Relaxed structures: CdS0.1875Se0.625Te0.1875/Cd0.125Mg0.875Se on Hg0.5625Mg0.4375Se(110)

Each layer is strained to the substrate's lattice, and an alloy is one quasirandom cell.

Bulk CdS0.1875Se0.625Te0.1875, strained in its (110) plane (16 Cd, 3 S, 10 Se and 3 Te atoms), relaxed in r2SCAN+rVV10:
32
Lattice="8.573 0 0 0 12.124 0 0 0 8.8101" pbc="T T T"
Cd 4.387 0.007 1.01
Cd 4.215 5.92 1.024
S 2.077 4.532 1.089
Se 6.483 4.546 1.088
Te 2.09 10.588 1.085
Se 6.501 10.58 1.087
Cd 8.49 0.193 1.165
Cd 0.058 6.105 1.154
Cd 2.002 3.138 3.236
Te 4.285 1.547 3.316
S 0.002 1.554 3.318
Cd 6.571 3.112 3.306
Te 4.301 7.514 3.307
S 8.557 7.512 3.301
Cd 6.575 9.126 3.302
Cd 1.997 9.054 3.399
Cd 8.57 0.121 5.45
Cd -0.001 6.137 5.447
Se 2.079 4.508 5.519
Se 6.493 4.528 5.522
Se 2.082 10.607 5.522
Se 6.491 10.591 5.519
Cd 4.285 5.942 5.592
Cd 4.288 12.057 5.59
Cd 2.125 9.004 7.612
Se 0 1.526 7.699
Se 4.28 1.56 7.69
Cd 6.453 3.065 7.708
Se 4.305 7.513 7.712
Se 8.558 7.493 7.707
Cd 6.457 9.082 7.709
Cd 2.11 3.098 7.777

Bulk Cd0.125Mg0.875Se, strained in its (110) plane (2 Cd, 14 Mg and 16 Se atoms), relaxed in r2SCAN+rVV10:
32
Lattice="8.573 0 0 0 12.124 0 0 0 8.2929" pbc="T T T"
Se 6.43 4.579 1.04
Mg 0 6.058 1.038
Mg 4.289 6.054 1.036
Se 2.194 10.59 1.036
Se 6.366 10.575 1.038
Mg 4.285 12.118 1.038
Se 2.145 4.602 1.088
Cd 8.56 12.091 1.056
Se 4.304 1.53 3.116
Mg 2.169 3.002 3.112
Mg 6.43 3.04 3.114
Se 4.286 7.587 3.111
Se 8.569 7.609 3.108
Mg 2.156 9.062 3.111
Mg 6.412 9.061 3.113
Se 0.004 1.575 3.172
Se 2.145 4.615 5.124
Se 6.427 4.587 5.183
Mg 4.288 6.054 5.182
Mg 8.57 6.062 5.181
Se 2.146 10.615 5.181
Se 6.43 10.605 5.181
Mg 4.29 12.078 5.178
Mg 8.571 12.075 5.179
Se 4.333 1.498 7.246
Se 8.504 1.534 7.207
Cd 2.139 3.017 7.247
Mg 6.405 3.052 7.256
Se 0.01 7.599 7.258
Se 4.292 7.586 7.253
Mg 2.162 9.065 7.252
Mg 6.431 9.058 7.251

A superlattice of the two layers (36 Cd, 28 Mg, 6 S, 52 Se and 6 Te atoms), relaxed in r2SCAN:
128
Lattice="8.573 0 0 0 12.124 0 0 0 34.206" pbc="T T T"
Se 6.489 4.52 1.031
Cd 4.227 5.927 0.988
Te 2.079 10.559 1.037
Cd 4.39 12.097 0.982
S 2.075 4.549 1.104
Cd 0.047 6.128 1.131
Se 6.51 10.535 1.055
Cd 8.486 0.185 1.172
Cd 2.012 3.134 3.238
Te 4.285 1.522 3.292
S 8.57 1.555 3.321
Cd 6.557 3.115 3.283
Te 4.3 7.497 3.295
S 8.555 7.511 3.302
Cd 6.564 9.122 3.298
Cd 2.002 9.056 3.382
Cd 8.568 0.116 5.45
Cd -0.001 6.128 5.448
Se 2.081 4.499 5.524
Se 6.491 4.515 5.516
Se 2.08 10.596 5.522
Se 6.488 10.585 5.518
Cd 4.285 5.937 5.591
Cd 4.286 12.054 5.589
Cd 2.124 9.001 7.626
Se 4.282 1.549 7.701
Se 8.572 1.516 7.705
Cd 6.454 3.061 7.716
Se 4.304 7.505 7.718
Se 8.558 7.483 7.714
Cd 6.457 9.075 7.707
Cd 2.109 3.087 7.78
Cd 4.384 0.001 9.839
S 2.081 4.53 9.898
Se 6.482 4.538 9.915
Cd 4.22 5.924 9.851
Te 2.092 10.568 9.929
Se 6.498 10.57 9.899
Cd 8.493 0.178 9.981
Cd 0.057 6.101 9.98
Cd 2.016 3.133 12.042
S 0 1.56 12.122
S 8.561 7.504 12.136
Cd 6.568 9.11 12.111
Te 4.289 1.528 12.163
Cd 6.562 3.119 12.15
Te 4.304 7.489 12.157
Cd 2.008 9.046 12.26
Cd 0.001 0.117 14.242
Se 2.077 4.508 14.319
Cd -0.001 6.151 14.302
Se 6.501 10.578 14.322
Se 6.496 4.515 14.393
Se 2.08 10.588 14.401
Cd 4.294 12.035 14.44
Cd 4.285 5.94 14.464
Se 0.004 1.487 16.503
Cd 2.14 3.042 16.531
Cd 6.443 9.09 16.523
Se 4.283 1.465 16.596
Cd 6.433 3.024 16.575
Se 4.296 7.518 16.593
Se 8.571 7.518 16.571
Cd 2.14 9.066 16.563
Mg 4.283 0.007 18.691
Se 2.149 4.602 18.685
Se 6.427 4.601 18.721
Mg -0.001 6.038 18.671
Mg 4.291 6.053 18.691
Se 2.21 10.613 18.718
Se 6.369 10.621 18.695
Cd 0.009 12.09 18.673
Se 4.288 1.554 20.749
Mg 2.155 3.025 20.726
Se 4.29 7.606 20.743
Se 8.571 7.611 20.718
Mg 6.427 9.065 20.739
Se 0.002 1.592 20.783
Mg 6.422 3.029 20.756
Mg 2.148 9.063 20.755
Se 2.145 4.633 22.738
Se 6.429 4.591 22.809
Mg 4.298 6.062 22.799
Mg 8.562 6.069 22.789
Se 2.143 10.633 22.803
Se 6.432 10.62 22.796
Mg 4.292 12.096 22.79
Mg 8.57 12.092 22.786
Se 8.515 1.539 24.82
Se 4.343 1.501 24.863
Cd 2.151 3.029 24.865
Mg 6.419 3.046 24.869
Se 4.288 7.596 24.864
Se 8.572 7.603 24.865
Mg 2.146 9.066 24.85
Mg 6.427 9.069 24.861
Se 6.43 4.577 26.941
Mg 4.296 6.061 26.936
Mg 8.562 6.066 26.94
Se 2.196 10.591 26.919
Mg 4.288 12.111 26.939
Se 2.142 4.618 27.004
Se 6.369 10.575 26.951
Cd 8.563 12.094 26.964
Se 4.286 1.543 28.991
Mg 2.152 3.021 29.03
Mg 6.421 3.022 29.002
Se 4.287 7.61 28.994
Se 8.567 7.616 29.005
Mg 2.144 9.071 28.987
Mg 6.423 9.075 29.036
Se -0.001 1.578 29.09
Se 2.147 4.628 31.048
Se 6.423 4.586 31.047
Mg 8.556 6.04 31.05
Mg 4.301 6.054 31.038
Se 2.146 10.641 31.031
Se 6.422 10.627 31.103
Mg 4.289 12.112 31.051
Mg 8.567 12.091 31.107
Mg 2.135 8.974 32.993
Se 4.339 1.585 33.072
Se 8.506 1.573 33.126
Mg 6.437 3.074 33.124
Se 4.304 7.584 33.091
Se 8.557 7.579 33.103
Cd 2.123 3.071 33.213
Mg 6.441 9.058 33.159
